Relaxed point defects in Ti4MoN4 (I4/m)

Each is one defect in a periodic cell, named by the atoms that it adds and removes. Nearby atoms may have rearranged, and its site needn't be the most stable one. Unless it was free, the lattice is the bulk crystal's, which may come from another functional.

One interstitial H atom (HMo4N16Ti16), relaxed in r2SCAN with the lattice free:
37
Lattice="0 13.3078 0 0 -19.9617 4.2344 6.6539 19.9617 0" pbc="T T T"
N 0.654 4.635 0.049
N 2.005 7.357 0.049
Ti 1.261 9.306 0.046
Ti 3.988 14.618 0.046
Ti 2.603 18.688 0.046
Mo 6.623 19.98 0.013
Ti 5.331 23.999 0.046
N 4.586 25.949 0.049
N 5.938 28.67 0.049
N 0.654 11.289 0.05
Ti 2.603 12.034 0.053
N 2.005 14.011 0.05
Ti 1.261 15.96 0.053
Ti 5.331 17.345 0.053
N 4.586 19.295 0.05
Ti 3.988 21.272 0.053
N 5.938 22.016 0.05
Mo 6.623 26.634 0.087
N 1.264 -3.991 2.167
Ti 0.666 -2.025 2.167
N 2.604 -1.276 2.167
Ti 2.012 0.715 2.167
N 1.263 2.653 2.167
Mo 3.296 3.345 2.167
Ti 0.663 4.628 2.167
N 2.614 5.377 2.167
Ti 4.58 5.975 2.167
Ti 2.013 7.366 2.167
N 3.988 7.966 2.167
Ti 5.926 8.715 2.167
Mo 3.296 9.999 2.167
N 5.328 10.681 2.167
Ti 4.578 12.632 2.167
H 6.623 13.326 2.167
N 3.978 14.621 2.167
Ti 5.929 15.37 2.167
N 5.329 17.345 2.167

One Ti vacancy (Mo8N32Ti31), relaxed in r2SCAN:
71
Lattice="-6.6433 6.6433 0 -6.6433 -6.6433 0 6.6433 0 8.4765" pbc="T T T"
Mo -6.616 -6.599 0
N -7.37 -4.655 0
Ti -7.85 -2.681 0
N -5.974 -1.974 0
Ti -10.612 -1.347 0
Ti -4.065 -1.303 0
N -8.659 -0.681 0
N -2.031 -0.67 0
Mo -6.667 0.059 0
N -11.262 0.627 0
N -4.635 0.674 0
Ti -9.328 1.28 0
Ti -2.665 1.272 0
N -7.356 2.06 0
Ti -5.361 2.64 0
Ti -7.952 4.017 0
N -5.964 4.634 0
Ti -4.632 -5.91 2.072
N -7.927 -2.656 2.108
N -1.291 -2.635 2.117
Ti -5.933 -2.091 2.081
N -4 -1.302 2.116
Ti -8.676 -0.69 2.11
Ti -2.031 -0.678 2.113
Ti -4.623 0.678 2.117
N -9.295 1.301 2.111
N -2.638 1.293 2.119
Ti -7.335 2.026 2.111
Ti -0.64 2.027 2.081
N -5.348 2.641 2.107
Mo -3.311 3.309 2.111
Ti -5.945 4.62 2.113
N -4.001 5.356 2.115
N -5.329 -4.005 2.185
Mo -3.327 -3.32 2.163
Ti -2.644 -5.348 4.238
Ti -1.291 -2.645 4.239
N -5.962 -2.024 4.24
N 0.681 -2.024 4.236
Ti -3.999 -1.302 4.246
N -8.665 -0.68 4.234
N -2.022 -0.68 4.242
Mo -6.641 0.001 4.232
Mo 0.002 0.001 4.244
N -4.619 0.674 4.239
N 2.024 0.674 4.238
Ti -2.644 1.295 4.238
N -7.323 2.023 4.239
N -0.679 2.023 4.237
Ti -5.35 2.639 4.204
Ti -1.291 3.998 4.238
Ti -3.999 5.341 4.23
Ti -5.35 -4.004 4.273
N -5.329 2.639 6.291
Mo -3.327 3.324 6.313
N -2.638 -5.35 6.358
Ti -0.64 -4.617 6.396
Mo -3.311 -3.334 6.366
N -1.284 -2.656 6.369
Ti 0.71 -2.091 6.395
Ti -5.945 -2.023 6.364
N -4.001 -1.288 6.361
N 2.643 -1.302 6.361
Ti -2.033 -0.69 6.366
Ti -4.632 0.733 6.404
Ti 2.02 0.678 6.36
N -2.651 1.301 6.366
Ti -0.691 2.026 6.366
N 1.295 2.641 6.37
N -1.291 4.008 6.359
Ti -2.031 5.965 6.364
